Relaxed crystal structures

AgIn3Sb2Te2 (P-4m2), relaxed in r2SCAN+rVV10:
{"group": "P-4m2", "cell": {"a": 4.579, "c": 13.006}, "sites": [["Ag", "1a", 0, 0, 0], ["In", "1d", 0, 0, 0.5], ["In", "2f", 0.5, 0.5, 0.2484], ["Sb", "2g", 0, 0.5, 0.3739], ["Te", "2g", 0, 0.5, 0.88]]}

CdAlSbS (R3m), relaxed in r2SCAN+rVV10:
{"group": "R3m", "cell": {"a": 4.267, "c": 20.548}, "sites": [["Cd", "3a", 0, 0, 0], ["Al", "3a", 0, 0, 0.4883], ["Sb", "3a", 0, 0, 0.8657], ["S", "3a", 0, 0, 0.3769]]}

CdAlSbS (Pmn21), relaxed in r2SCAN+rVV10:
{"group": "Pmn2_1", "cell": {"a": 4.272, "b": 8.35, "c": 6.012}, "sites": [["Al", "2a", 0, 0.1413, 0], ["Sb", "2a", 0, 0.8777, 0.7541], ["Cd", "2a", 0, 0.6333, 0.062], ["S", "2a", 0, 0.3785, 0.8099]]}

CdGaSbS (Pmn21), relaxed in r2SCAN+rVV10:
{"group": "Pmn2_1", "cell": {"a": 4.24, "b": 8.358, "c": 6.012}, "sites": [["Ga", "2a", 0, 0.1332, 0], ["Sb", "2a", 0, 0.8738, 0.754], ["Cd", "2a", 0, 0.6277, 0.0625], ["S", "2a", 0, 0.3765, 0.8089]]}

Ga4SnSb2Se (I-42m), relaxed in r2SCAN+rVV10:
{"group": "I-42m", "cell": {"a": 6.032, "c": 12.081}, "sites": [["Ga", "8i", 0.2473, 0.2473, 0.3778], ["Sn", "2a", 0, 0, 0], ["Sb", "4d", 0, 0.5, 0.25], ["Se", "2b", 0, 0, 0.5]]}

Zn2Sn2Sb3P (C2), relaxed in r2SCAN+rVV10:
{"group": "C2", "cell": {"a": 13.663, "b": 6.126, "c": 6.108, "beta": 116.38}, "sites": [["Zn", "4c", 0.1148, 0, 0.8399], ["Sn", "4c", 0.1212, 0.4611, 0.3856], ["Sb", "2a", 0, 0.7525, 0], ["Sb", "4c", 0.2494, 0.7282, 0.7824], ["P", "2b", 0, 0.2131, 0.5]]}

Ga4SnSb2Se (I-4), relaxed in r2SCAN+rVV10:
{"group": "I-4", "cell": {"a": 6.076, "c": 11.933}, "sites": [["Sb", "2a", 0, 0, 0], ["Se", "2b", 0, 0, 0.5], ["Sb", "2c", 0, 0.5, 0.25], ["Sn", "2d", 0, 0.5, 0.75], ["Ga", "8g", 0.2467, 0.2405, 0.3733]]}
